Relaxed point defects in SiCu2Se2S (Cmc21)

Each is one defect in a periodic cell, named by the atoms that it adds and removes. Nearby atoms may have rearranged, and its site needn't be the most stable one. Unless it was free, the lattice is the bulk crystal's, which may come from another functional.

One S vacancy (Cu24S11Se24Si12, charge -2), loosely relaxed in r2SCAN+rVV10:
71
Lattice="11.3704 0 0 0 0 12.4083 5.6852 -9.8169 6.2041" pbc="T T T"
S 5.681 -2.251 2.143
Se 1.73 -1.732 2.3
Se 9.64 -1.743 2.3
Si 11.36 -0.028 2.293
Si 5.687 -4.293 2.993
Cu 9.799 -4.077 3.031
Cu 12.976 -4.075 3.022
Cu 3.933 -1.11 3.004
Cu 7.442 -1.117 2.997
S 11.371 -7.544 5.278
S 5.687 -4.306 5.279
S 11.36 -1.01 5.346
Se 9.491 -4.438 5.404
Se 13.251 -4.438 5.401
Se 3.815 -1.183 5.41
Se 7.546 -1.181 5.404
Se 7.501 -7.834 5.505
Se 15.249 -7.814 5.502
Si 11.371 -5.476 6.062
Si 5.682 -2.237 6.052
Si 5.685 -9.062 6.216
Cu 9.649 -8.681 6.224
Cu 13.099 -8.675 6.201
Cu 3.956 -5.492 6.195
Cu 7.407 -5.509 6.173
Cu 1.699 -2.158 6.188
Cu 9.639 -2.155 6.195
S 11.384 -5.515 8.34
S 5.69 -2.345 8.334
Se 1.911 -2.16 8.539
Se 9.477 -8.59 8.599
Se 13.282 -8.599 8.581
Se 3.868 -5.572 8.592
Se 7.515 -5.563 8.579
Se 9.469 -2.166 8.551
Si 11.383 -7.567 9.188
Si 5.692 -4.394 9.178
Si 11.375 -1.138 9.18
Cu 15.777 -7.95 9.314
Cu 6.897 -7.931 9.318
Cu 9.597 -4.466 9.256
Cu 13.176 -4.452 9.26
Cu 4.014 -1.118 9.262
Cu 7.373 -1.115 9.262
S 11.367 -1.186 11.353
S 11.38 -7.563 11.483
S 5.684 -4.291 11.469
Se 9.489 -4.482 11.646
Se 13.259 -4.477 11.649
Se 3.828 -1.158 11.634
Se 7.54 -1.157 11.636
Se 7.508 -7.749 11.681
Se 15.237 -7.745 11.689
Si 11.374 -5.517 12.296
Si 5.682 -2.229 12.269
Si 5.686 -8.919 12.39
Cu 9.624 -8.705 12.371
Cu 13.123 -8.71 12.371
Cu 3.992 -5.472 12.434
Cu 7.373 -5.467 12.418
Cu 1.745 -2.216 12.408
Cu 9.606 -2.218 12.403
S 5.688 -8.863 14.641
S 11.377 -5.502 14.559
Se 9.503 -8.632 14.762
Se 13.244 -8.63 14.76
Se 3.769 -5.302 14.8
Se 7.596 -5.305 14.79
Si 11.373 -7.565 15.407
Cu 7.397 -7.616 15.542
Cu 15.36 -7.63 15.539

One S vacancy (Cu24S11Se24Si12, charge -3, atomic moments summing to 0.5 μB), relaxed in r2SCAN+rVV10:
71
Lattice="11.3704 0 0 0 0 12.4083 5.6852 -9.8169 6.2041" pbc="T T T"
S 5.683 -2.227 2.149
Se 1.716 -1.78 2.297
Se 9.671 -1.812 2.307
Si 5.68 -4.279 2.989
Cu 3.902 -1.091 2.97
Cu 7.491 -1.116 2.961
Cu 9.775 -4.102 3.091
Cu 12.979 -4.076 3.054
S 11.375 -7.547 5.289
S 5.686 -4.284 5.277
Se 13.25 -4.437 5.427
Se 3.815 -1.169 5.392
Se 7.549 -1.169 5.386
S 11.362 -1.009 5.355
Se 7.484 -7.804 5.46
Se 15.263 -7.789 5.482
Se 9.49 -4.44 5.451
Si 5.682 -2.212 6.046
Si 11.374 -5.48 6.109
Si 5.689 -9.044 6.235
Cu 9.617 -8.659 6.199
Cu 13.123 -8.669 6.2
Cu 3.968 -5.48 6.206
Cu 7.39 -5.5 6.188
Cu 1.714 -2.144 6.199
Cu 9.629 -2.139 6.208
S 11.378 -5.582 8.345
S 5.688 -2.329 8.327
Si 17.051 -9.811 8.499
Se 9.337 -8.586 8.56
Se 13.411 -8.606 8.562
Se 3.87 -5.57 8.604
Se 7.506 -5.55 8.589
Se 1.908 -2.178 8.552
Se 9.475 -2.186 8.565
Si 11.379 -7.716 9.142
Si 5.686 -4.382 9.184
Si 11.375 -1.136 9.178
Cu 6.951 -7.962 9.288
Cu 15.792 -7.972 9.306
Cu 9.604 -4.511 9.266
Cu 13.154 -4.49 9.266
Cu 4.008 -1.111 9.256
Cu 7.378 -1.112 9.257
S 11.367 -1.167 11.349
S 11.377 -7.555 11.46
S 5.684 -4.281 11.477
Se 3.825 -1.154 11.628
Se 7.547 -1.16 11.631
Se 7.511 -7.738 11.684
Se 15.234 -7.733 11.69
Se 9.498 -4.488 11.656
Se 13.235 -4.481 11.655
Si 11.369 -5.558 12.333
Si 5.683 -2.216 12.272
Si 5.685 -8.908 12.374
Cu 9.633 -8.695 12.363
Cu 13.111 -8.699 12.363
Cu 7.378 -5.455 12.416
Cu 3.973 -5.449 12.421
Cu 1.737 -2.217 12.399
Cu 9.62 -2.223 12.406
S 5.69 -8.863 14.627
S 11.373 -5.482 14.623
Se 9.507 -8.622 14.757
Se 13.243 -8.623 14.758
Se 3.771 -5.299 14.793
Se 7.588 -5.288 14.786
Si 11.375 -7.548 15.42
Cu 7.394 -7.602 15.505
Cu 15.364 -7.63 15.528

One Se vacancy (Cu24S12Se23Si12, charge -2), loosely relaxed in r2SCAN+rVV10:
71
Lattice="11.3704 0 0 0 0 12.4083 5.6852 -9.8169 6.2041" pbc="T T T"
S 5.685 -2.292 2.145
Se 1.886 -2.113 2.353
Se 9.54 -2.124 2.358
Si 5.701 -4.37 2.927
Cu 9.56 -4.469 3.021
Si 11.403 -1.011 3.028
Cu 13.095 -4.405 3.07
Cu 7.42 -1.172 3.095
Cu 3.985 -1.094 3.064
S 5.693 -4.264 5.231
S 11.519 -0.641 5.173
S 11.318 -7.536 5.27
Se 9.52 -4.352 5.42
Se 7.489 -7.722 5.465
Se 15.152 -7.684 5.459
Se 13.2 -4.376 5.45
Se 3.826 -1.174 5.456
Se 7.613 -1.183 5.464
Si 5.614 -8.83 6.125
Cu 13.052 -8.709 6.139
Si 11.346 -5.483 6.073
Si 5.717 -2.23 6.085
Cu 3.949 -5.382 6.157
Cu 7.427 -5.404 6.152
Cu 1.564 -2.066 6.185
Cu 9.915 -1.988 6.16
Cu 9.573 -8.64 6.32
S 5.693 -8.798 8.345
S 11.37 -5.579 8.356
S 5.666 -2.27 8.372
Se 13.186 -8.709 8.51
Se 3.798 -5.356 8.527
Se 7.532 -5.38 8.538
Se 9.531 -2.147 8.531
Se 1.814 -2.105 8.563
Se 9.356 -8.57 8.715
Cu 15.272 -7.656 9.235
Si 11.334 -7.636 9.175
Si 5.664 -4.315 9.209
Cu 7.431 -1.154 9.228
Cu 9.677 -4.399 9.285
Cu 13.055 -4.381 9.281
Cu 3.919 -1.141 9.298
Si 11.334 -0.962 9.259
Cu 7.017 -7.396 9.769
S 11.492 -7.541 11.455
S 5.722 -4.311 11.463
S 11.306 -1.071 11.535
Se 15.233 -7.652 11.596
Se 7.542 -1.183 11.622
Si 6.168 -8.12 11.748
Se 9.393 -4.638 11.652
Se 13.184 -4.385 11.653
Se 3.836 -1.124 11.684
Cu 7.447 -6.219 12.037
Si 11.361 -5.516 12.301
Cu 3.948 -5.414 12.347
Si 5.685 -2.255 12.282
Cu 13.197 -8.709 12.41
Cu 9.559 -2.306 12.379
Cu 1.718 -2.119 12.412
Cu 10.099 -8.869 12.524
S 5.661 -8.904 14.559
S 11.364 -5.567 14.573
Se 7.502 -5.459 14.569
Se 3.809 -5.409 14.734
Se 9.432 -8.644 14.756
Se 13.245 -8.647 14.786
Si 11.337 -7.631 15.387
Cu 7.239 -7.666 15.522
Cu 15.44 -7.695 15.507

One Se vacancy (Cu24S12Se23Si12, charge -1, atomic moments summing to 0.6 μB), loosely relaxed in r2SCAN+rVV10:
71
Lattice="11.3704 0 0 0 0 12.4083 5.6852 -9.8169 6.2041" pbc="T T T"
S 5.689 -2.295 2.141
Se 1.884 -2.116 2.346
Se 9.538 -2.134 2.355
Si 5.683 -4.368 2.922
Cu 9.567 -4.474 3.01
Si 11.401 -1.032 3.02
Cu 13.09 -4.403 3.07
Cu 7.418 -1.153 3.072
Cu 3.99 -1.099 3.057
S 5.709 -4.289 5.219
S 11.469 -0.699 5.183
S 11.326 -7.54 5.279
Se 9.508 -4.369 5.413
Se 13.205 -4.379 5.445
Se 3.825 -1.187 5.443
Se 7.615 -1.183 5.448
Se 7.525 -7.71 5.458
Se 15.161 -7.69 5.458
Si 5.648 -8.787 6.107
Cu 13.057 -8.711 6.149
Si 11.348 -5.482 6.071
Cu 3.953 -5.383 6.148
Si 5.721 -2.24 6.053
Cu 7.434 -5.413 6.175
Cu 1.568 -2.085 6.182
Cu 9.874 -2.044 6.174
Cu 9.585 -8.647 6.32
S 11.36 -5.566 8.345
S 5.681 -2.273 8.343
S 5.706 -8.808 8.357
Se 13.205 -8.682 8.523
Se 3.799 -5.351 8.519
Se 9.549 -2.134 8.546
Se 7.521 -5.408 8.574
Se 1.845 -2.099 8.558
Se 9.381 -8.579 8.716
Si 11.345 -7.615 9.186
Si 5.66 -4.301 9.197
Cu 7.442 -1.166 9.236
Si 11.37 -0.953 9.225
Cu 15.326 -7.643 9.256
Cu 9.665 -4.398 9.295
Cu 13.055 -4.38 9.266
Cu 3.952 -1.126 9.285
Cu 7.061 -7.433 9.828
S 11.487 -7.532 11.459
S 5.69 -4.287 11.456
S 11.302 -1.027 11.517
Se 15.188 -7.626 11.617
Se 13.164 -4.365 11.639
Se 7.552 -1.184 11.625
Se 9.369 -4.634 11.658
Se 3.823 -1.121 11.67
Si 6.045 -8.183 11.787
Cu 7.301 -6.164 12.074
Si 11.343 -5.504 12.291
Si 5.68 -2.231 12.276
Cu 13.162 -8.728 12.43
Cu 3.914 -5.367 12.364
Cu 9.578 -2.298 12.376
Cu 1.697 -2.098 12.397
Cu 10.174 -8.924 12.55
S 5.691 -8.87 14.524
S 11.37 -5.562 14.56
Se 7.496 -5.463 14.569
Se 3.799 -5.418 14.747
Se 13.252 -8.658 14.801
Se 9.462 -8.644 14.756
Si 11.355 -7.614 15.396
Cu 7.291 -7.677 15.52
Cu 15.431 -7.712 15.502

One Si vacancy (Cu24S12Se24Si11, charge -4), loosely relaxed in r2SCAN+rVV10:
71
Lattice="11.3704 0 0 0 0 12.4083 5.6852 -9.8169 6.2041" pbc="T T T"
S 5.699 -2.27 2.14
Se 1.837 -2.123 2.33
Se 9.558 -2.113 2.337
Si 5.699 -4.309 2.998
Cu 3.944 -1.125 3.009
Cu 7.46 -1.1 3.001
Si 11.386 -0.914 2.998
Cu 9.676 -4.388 3.065
Cu 13.097 -4.398 3.07
S 11.342 -7.523 5.239
S 5.684 -4.296 5.281
S 11.368 -0.996 5.291
Se 9.499 -4.404 5.435
Se 13.238 -4.417 5.442
Se 3.819 -1.148 5.405
Se 7.537 -1.147 5.402
Se 7.389 -7.783 5.513
Se 15.328 -7.8 5.527
Si 5.678 -2.24 6.045
Cu 9.495 -8.528 6.088
Cu 13.19 -8.484 6.063
Cu 3.943 -5.552 6.096
Cu 7.424 -5.542 6.094
Si 11.362 -5.481 6.053
Cu 1.708 -2.147 6.171
Cu 9.639 -2.135 6.172
S 5.703 -8.853 8.35
S 11.369 -5.56 8.337
S 5.696 -2.286 8.327
Se 9.498 -8.637 8.513
Se 13.267 -8.618 8.496
Se 3.85 -5.426 8.526
Se 7.536 -5.426 8.519
Se 1.88 -2.138 8.522
Se 9.509 -2.135 8.523
Si 11.381 -7.63 9.154
Cu 9.629 -4.425 9.248
Cu 13.123 -4.43 9.247
Si 5.694 -4.344 9.17
Cu 7.358 -7.727 9.336
Cu 15.416 -7.73 9.33
Cu 3.986 -1.139 9.292
Cu 7.414 -1.129 9.289
Si 11.38 -1.123 9.327
S 11.377 -0.963 11.391
S 11.361 -7.541 11.457
S 5.679 -4.265 11.458
Se 9.503 -4.426 11.633
Se 13.236 -4.442 11.63
Se 7.532 -7.698 11.702
Se 15.197 -7.711 11.696
Se 3.814 -1.112 11.67
Se 7.556 -1.094 11.673
Si 11.366 -5.5 12.278
Si 5.688 -2.188 12.252
Cu 1.667 -2.13 12.334
Cu 9.698 -2.109 12.345
Si 5.681 -8.806 12.394
Cu 9.644 -8.685 12.389
Cu 13.068 -8.687 12.391
Cu 3.964 -5.41 12.393
Cu 7.398 -5.391 12.381
S 11.379 -5.558 14.548
S 5.706 -8.858 14.612
Se 7.555 -5.381 14.749
Se 9.504 -8.653 14.756
Se 13.264 -8.641 14.756
Se 3.845 -5.394 14.76
Si 11.38 -7.608 15.393
Cu 7.402 -7.658 15.616
Cu 15.377 -7.67 15.628

One Si vacancy (Cu24S12Se24Si11, charge -3, atomic moments summing to 0.8 μB), relaxed in r2SCAN+rVV10:
71
Lattice="11.3704 0 0 0 0 12.4083 5.6852 -9.8169 6.2041" pbc="T T T"
S 5.691 -2.264 2.136
Se 1.835 -2.12 2.328
Se 9.55 -2.12 2.333
Si 5.699 -4.306 2.984
Cu 3.936 -1.128 3.017
Cu 7.454 -1.122 3.014
Si 11.378 -0.923 2.99
Cu 9.677 -4.395 3.064
Cu 13.094 -4.395 3.061
S 11.363 -7.559 5.269
S 5.687 -4.264 5.268
S 11.37 -0.999 5.281
Se 9.506 -4.425 5.436
Se 13.235 -4.433 5.433
Se 3.814 -1.147 5.412
Se 7.547 -1.143 5.41
Se 7.367 -7.732 5.48
Se 15.347 -7.721 5.478
Cu 9.482 -8.539 6.107
Cu 13.232 -8.532 6.107
Cu 3.944 -5.495 6.125
Cu 7.417 -5.504 6.103
Si 11.367 -5.502 6.075
Si 5.682 -2.218 6.053
Cu 1.708 -2.156 6.167
Cu 9.64 -2.144 6.166
S 5.693 -8.856 8.342
S 11.371 -5.561 8.348
S 5.694 -2.273 8.332
Se 9.484 -8.637 8.528
Se 13.269 -8.634 8.53
Se 3.85 -5.423 8.544
Se 7.536 -5.418 8.529
Se 1.881 -2.142 8.517
Se 9.504 -2.141 8.516
Si 11.376 -7.628 9.16
Cu 13.124 -4.427 9.248
Si 5.695 -4.328 9.17
Cu 7.335 -7.716 9.335
Cu 15.425 -7.728 9.34
Cu 9.629 -4.424 9.25
Cu 3.976 -1.145 9.294
Cu 7.419 -1.135 9.288
Si 11.377 -1.146 9.323
S 11.371 -0.945 11.386
S 11.368 -7.552 11.458
S 5.679 -4.247 11.458
Se 9.504 -4.434 11.632
Se 13.234 -4.437 11.63
Se 7.533 -7.689 11.697
Se 15.201 -7.701 11.698
Se 3.803 -1.118 11.669
Se 7.569 -1.119 11.667
Si 11.368 -5.504 12.274
Si 5.685 -2.177 12.257
Cu 1.649 -2.129 12.337
Cu 9.717 -2.122 12.344
Si 5.685 -8.802 12.369
Cu 9.637 -8.682 12.387
Cu 13.083 -8.685 12.393
Cu 3.966 -5.401 12.391
Cu 7.392 -5.384 12.383
S 11.379 -5.567 14.549
S 5.704 -8.884 14.587
Se 9.505 -8.66 14.76
Se 13.265 -8.65 14.763
Se 3.843 -5.39 14.759
Se 7.556 -5.387 14.752
Si 11.381 -7.611 15.398
Cu 7.399 -7.685 15.584
Cu 15.394 -7.691 15.581

One interstitial S atom (Cu24S13Se24Si12, charge -2), loosely relaxed in r2SCAN+rVV10:
73
Lattice="11.3704 0 0 0 0 12.4083 5.6852 -9.8169 6.2041" pbc="T T T"
S 5.74 -2.267 2.061
Se 1.938 -2.155 2.381
Se 9.528 -2.127 2.364
Si 5.838 -4.337 2.798
Cu 13.22 -4.473 3.045
Cu 9.641 -4.437 3.032
Cu 4.065 -1.098 3.035
Si 11.426 -1.116 3.005
Cu 7.39 -1.151 3.139
S 5.904 -4.183 4.861
S 11.325 -7.537 5.266
S 11.401 -1.077 5.278
Se 7.541 -7.711 5.424
Se 15.219 -7.692 5.441
Se 13.177 -4.52 5.424
Se 9.428 -4.412 5.4
Se 3.86 -1.036 5.386
Se 7.482 -1.153 5.498
Si 11.272 -5.481 6.044
Si 5.693 -8.799 6.088
Cu 7.337 -5.409 6.07
Cu 1.83 -2.155 6.114
Cu 9.581 -2.115 6.148
Cu 9.619 -8.657 6.204
Cu 13.083 -8.584 6.189
Si 5.591 -2.285 6.243
Cu 3.47 -5.814 6.781
S 4.358 -3.804 7.153
S 5.736 -8.902 8.347
S 11.285 -5.532 8.32
Se 7.384 -5.325 8.441
Se 1.986 -2.155 8.536
Se 9.597 -2.104 8.535
Se 13.164 -8.704 8.556
Se 9.473 -8.619 8.564
S 6.01 -1.956 8.564
Si 5.464 -4.135 8.938
Cu 7.358 -7.583 9.213
Si 11.342 -7.558 9.195
Se 3.706 -5.756 9.173
Cu 13.045 -4.456 9.24
Cu 9.5 -4.428 9.169
Si 11.488 -1.112 9.196
Cu 4.085 -1.069 9.302
Cu 15.336 -8.093 9.399
Cu 7.731 -0.907 9.419
S 5.655 -4.16 11.376
S 11.376 -7.493 11.47
S 11.396 -1.023 11.475
Se 7.508 -7.717 11.583
Se 9.473 -4.415 11.558
Se 13.18 -4.369 11.662
Se 3.836 -1.105 11.661
Se 15.177 -7.849 11.762
Se 7.615 -1.071 11.752
Cu 3.966 -5.433 12.226
Cu 7.331 -5.393 12.179
Si 5.721 -2.185 12.248
Si 5.71 -8.848 12.316
Si 11.333 -5.444 12.279
Cu 9.631 -8.605 12.365
Cu 9.677 -2.184 12.398
Cu 1.745 -2.113 12.432
Cu 13.001 -8.732 12.455
Se 7.65 -5.463 14.528
S 11.404 -5.516 14.549
S 5.768 -8.879 14.585
Se 3.925 -5.386 14.606
Se 9.545 -8.626 14.735
Se 13.321 -8.503 14.792
Si 11.393 -7.553 15.403
Cu 7.438 -7.663 15.47
Cu 15.518 -7.585 15.491

One interstitial S atom (Cu24S13Se24Si12, charge -1, atomic moments summing to 0.8 μB), loosely relaxed in r2SCAN+rVV10:
73
Lattice="11.3704 0 0 0 0 12.4083 5.6852 -9.8169 6.2041" pbc="T T T"
S 5.733 -2.263 2.073
Se 1.944 -2.152 2.378
Se 9.53 -2.121 2.354
Si 5.823 -4.323 2.818
Cu 13.224 -4.473 3.012
Cu 9.652 -4.42 3.036
Si 11.429 -1.12 3.003
Cu 7.398 -1.163 3.135
Cu 4.061 -1.099 3.056
S 5.801 -4.224 4.923
S 11.332 -7.536 5.26
S 11.401 -1.063 5.277
Se 7.534 -7.698 5.424
Se 13.179 -4.484 5.39
Se 9.451 -4.411 5.403
Se 3.847 -1.062 5.4
Se 15.196 -7.707 5.456
Se 7.485 -1.18 5.484
Si 5.699 -8.794 6.103
Si 11.292 -5.488 6.053
Cu 7.334 -5.387 6.068
Cu 9.592 -2.117 6.146
Cu 9.619 -8.657 6.198
Cu 13.063 -8.632 6.184
Si 5.593 -2.313 6.214
Cu 1.803 -2.151 6.15
Cu 3.571 -5.701 6.661
S 4.283 -3.73 7.287
S 11.32 -5.527 8.327
S 5.736 -8.899 8.357
Se 7.4 -5.329 8.439
Se 13.154 -8.723 8.546
Se 9.588 -2.105 8.53
S 6.021 -1.957 8.547
Se 9.472 -8.625 8.559
Se 1.966 -2.134 8.568
Si 5.521 -4.129 8.989
Se 3.762 -5.821 9.085
Cu 7.366 -7.589 9.223
Si 11.34 -7.563 9.191
Cu 13.115 -4.477 9.247
Cu 9.526 -4.429 9.163
Si 11.463 -1.092 9.202
Cu 4.106 -1.057 9.302
Cu 15.312 -8.14 9.425
Cu 7.727 -0.879 9.388
S 5.651 -4.177 11.375
S 11.373 -7.505 11.463
S 11.388 -1.012 11.48
Se 7.517 -7.709 11.593
Se 9.483 -4.418 11.553
Se 13.199 -4.379 11.652
Se 3.821 -1.107 11.657
Se 7.601 -1.101 11.725
Se 15.156 -7.848 11.763
Cu 3.965 -5.454 12.21
Cu 7.344 -5.387 12.201
Si 5.699 -2.187 12.249
Si 5.712 -8.835 12.309
Si 11.34 -5.458 12.268
Cu 9.633 -8.627 12.372
Cu 9.67 -2.181 12.391
Cu 1.734 -2.116 12.429
Cu 12.983 -8.76 12.451
S 11.397 -5.51 14.537
S 5.759 -8.866 14.577
Se 3.929 -5.389 14.605
Se 7.643 -5.437 14.556
Se 9.538 -8.622 14.739
Se 13.321 -8.484 14.781
Si 11.386 -7.544 15.396
Cu 7.427 -7.653 15.468
Cu 15.508 -7.581 15.5

One interstitial Se atom (Cu24S12Se25Si12, charge -2), loosely relaxed in r2SCAN+rVV10:
73
Lattice="11.3704 0 0 0 0 12.4083 5.6852 -9.8169 6.2041" pbc="T T T"
S 5.73 -2.354 2.122
Se 1.929 -2.028 2.24
Se 9.632 -2.097 2.435
Cu 9.791 -4.456 3.042
Si 5.697 -4.387 2.969
Cu 4.055 -1.144 3.02
Si 11.47 -0.971 2.976
Cu 7.443 -1.327 3.127
S 11.39 -7.551 5.007
Se 13.323 -4.264 5.051
S 5.714 -4.309 5.248
S 11.482 -0.914 5.25
Se 7.625 -7.677 5.442
Se 9.576 -4.402 5.428
Se 3.878 -1.198 5.389
Se 15.218 -7.662 5.451
Se 7.624 -1.274 5.47
Si 11.527 -5.464 5.715
Si 5.733 -8.7 6.076
Cu 9.764 -8.689 6.106
Cu 3.901 -5.317 6.149
Si 5.721 -2.272 6.08
Cu 9.813 -2.137 6.142
Cu 7.469 -5.389 6.164
Cu 1.758 -2.149 6.152
Cu 13.092 -8.606 6.273
Se 12.489 -6.095 7.578
S 5.752 -8.745 8.344
S 5.689 -2.301 8.342
Se 9.634 -8.7 8.472
Se 7.613 -5.314 8.54
Se 1.828 -2.171 8.52
Se 9.526 -1.969 8.49
Se 3.869 -5.339 8.559
Se 13.281 -8.914 8.673
Cu 7.573 -7.664 9.185
Cu 15.3 -7.693 9.188
Si 11.455 -7.538 9.228
Si 5.722 -4.349 9.17
Cu 12.48 -4.319 9.226
Si 11.409 -0.976 9.167
Cu 3.952 -1.207 9.256
Cu 7.375 -1.18 9.302
S 10.575 -5.621 9.803
Cu 9.113 -3.865 9.774
S 5.669 -4.281 11.449
S 11.414 -0.923 11.439
S 11.526 -7.788 11.581
Se 15.246 -7.703 11.594
Se 7.644 -7.639 11.579
Se 13.184 -4.448 11.59
Se 3.836 -1.168 11.621
Se 7.511 -1.069 11.656
Si 11.192 -5.59 11.884
Se 9.361 -4.133 12.105
Si 5.772 -8.683 12.252
Cu 9.663 -8.744 12.338
Cu 3.9 -5.409 12.289
Cu 1.712 -2.175 12.293
Si 5.7 -2.244 12.268
Cu 13.271 -8.829 12.426
Cu 7.361 -5.411 12.397
Cu 9.645 -1.806 12.487
S 11.361 -5.652 14.375
S 5.747 -8.76 14.528
Se 9.506 -8.761 14.693
Se 3.85 -5.429 14.666
Se 13.3 -8.723 14.769
Se 7.585 -5.41 14.793
Cu 13.055 -4.378 15.113
Si 11.386 -7.634 15.228
Cu 7.484 -7.693 15.484
Cu 15.374 -7.674 15.488

One interstitial Se atom (Cu24S12Se25Si12, charge -1, atomic moments summing to 0.8 μB), loosely relaxed in r2SCAN+rVV10:
73
Lattice="11.3704 0 0 0 0 12.4083 5.6852 -9.8169 6.2041" pbc="T T T"
S 5.703 -2.331 2.138
Se 1.939 -1.999 2.265
Se 9.609 -2.124 2.392
Cu 9.778 -4.461 3.041
Si 5.696 -4.371 2.987
Cu 4.061 -1.049 3.02
Si 11.44 -0.998 2.978
Cu 7.447 -1.359 3.15
S 11.34 -7.526 4.951
Se 13.319 -4.263 5.055
S 5.71 -4.291 5.265
S 11.427 -0.957 5.258
Se 7.593 -7.697 5.436
Se 15.207 -7.681 5.438
Se 9.544 -4.403 5.435
Se 3.858 -1.189 5.387
Se 7.596 -1.236 5.49
Si 11.501 -5.446 5.663
Si 5.711 -8.73 6.076
Cu 9.753 -8.65 6.111
Cu 3.89 -5.337 6.112
Si 5.702 -2.251 6.09
Cu 7.45 -5.412 6.158
Cu 1.743 -2.15 6.155
Cu 9.746 -2.145 6.175
Cu 13.032 -8.547 6.325
Se 12.53 -6.263 7.463
S 5.723 -8.775 8.346
S 5.694 -2.279 8.362
Se 9.615 -8.593 8.478
Se 3.887 -5.358 8.537
Se 7.578 -5.361 8.536
Se 1.85 -2.189 8.518
Se 9.506 -2.029 8.527
Se 13.263 -8.927 8.731
Cu 7.508 -7.681 9.21
Cu 15.292 -7.712 9.204
Si 11.453 -7.476 9.239
Si 5.731 -4.31 9.2
Cu 3.947 -1.172 9.237
Si 11.402 -1.04 9.175
Cu 13.034 -4.52 9.261
Cu 7.385 -1.136 9.312
S 10.942 -5.352 9.687
Cu 9.133 -4.023 9.717
S 11.398 -0.959 11.445
S 11.428 -7.695 11.546
S 5.675 -4.241 11.456
Se 7.577 -7.669 11.59
Se 15.216 -7.703 11.599
Se 3.85 -1.119 11.609
Se 13.302 -4.394 11.701
Se 7.516 -1.03 11.674
Si 11.267 -5.496 11.893
Se 9.316 -4.252 12.059
Si 5.72 -8.733 12.262
Cu 9.612 -8.738 12.322
Si 5.697 -2.2 12.286
Cu 1.748 -2.103 12.315
Cu 13.18 -8.768 12.384
Cu 7.276 -5.467 12.441
Cu 4.002 -5.446 12.364
Cu 9.624 -1.918 12.427
S 11.371 -5.618 14.36
S 5.73 -8.821 14.533
Se 9.482 -8.731 14.667
Se 13.285 -8.703 14.728
Se 3.859 -5.444 14.716
Se 7.573 -5.415 14.811
Cu 13.079 -4.357 15.106
Si 11.37 -7.619 15.177
Cu 7.442 -7.707 15.48
Cu 15.379 -7.71 15.483

One interstitial Si atom (Cu24S12Se24Si13, charge +2), relaxed in r2SCAN+rVV10:
73
Lattice="11.3704 0 0 0 0 12.4083 5.6852 -9.8169 6.2041" pbc="T T T"
S 5.694 -2.256 2.156
Se 1.899 -2.176 2.35
Se 9.495 -2.191 2.358
Si 5.693 -4.317 2.928
Cu 9.642 -4.464 3.054
Cu 13.106 -4.445 3.052
Si 11.379 -1.229 3.073
Cu 3.965 -1.12 3.065
Cu 7.439 -1.124 3.056
S 11.365 -7.556 5.232
S 5.681 -4.221 5.206
S 11.354 -1.053 5.315
Se 7.617 -7.723 5.354
Se 15.119 -7.724 5.356
Se 9.513 -4.411 5.423
Se 13.212 -4.411 5.423
Se 3.794 -1.15 5.432
Se 7.56 -1.153 5.428
Si 5.676 -2.172 6.044
Si 5.682 -8.687 6.135
Si 11.363 -5.529 6.061
Cu 3.89 -5.439 6.134
Cu 7.463 -5.44 6.139
Cu 9.675 -8.707 6.184
Cu 13.052 -8.7 6.179
Cu 1.722 -2.151 6.205
Cu 9.611 -2.155 6.223
Si 5.682 -6.509 7.376
S 11.373 -5.61 8.314
S 5.69 -2.212 8.344
S 5.687 -9.016 8.407
Se 9.477 -8.651 8.547
Se 13.273 -8.652 8.541
Se 3.793 -5.289 8.603
Se 7.589 -5.287 8.596
Se 1.872 -2.096 8.564
Se 9.506 -2.099 8.579
Cu 7.301 -7.629 9.245
Si 11.376 -7.64 9.189
Cu 15.449 -7.638 9.248
Si 11.377 -1.027 9.22
Cu 9.888 -4.314 9.345
Cu 12.86 -4.308 9.349
Si 5.693 -4.151 9.293
Cu 3.98 -1.122 9.307
Cu 7.399 -1.11 9.303
S 11.364 -7.568 11.452
S 5.687 -4.25 11.506
S 11.363 -0.938 11.486
Se 7.544 -7.722 11.619
Se 15.182 -7.706 11.621
Se 9.501 -4.431 11.656
Se 13.229 -4.429 11.661
Se 3.795 -1.166 11.662
Se 7.568 -1.158 11.661
Si 5.674 -8.791 12.267
Si 11.365 -5.533 12.284
Si 5.682 -2.175 12.315
Cu 9.638 -8.691 12.372
Cu 13.081 -8.698 12.361
Cu 3.959 -5.424 12.365
Cu 7.397 -5.441 12.351
Cu 1.666 -2.144 12.4
Cu 9.681 -2.147 12.4
S 5.686 -8.829 14.53
S 11.376 -5.569 14.544
Se 9.51 -8.681 14.734
Se 13.241 -8.674 14.724
Se 3.831 -5.393 14.727
Se 7.551 -5.397 14.717
Cu 7.418 -7.677 15.41
Cu 15.333 -7.674 15.407
Si 11.375 -7.612 15.362
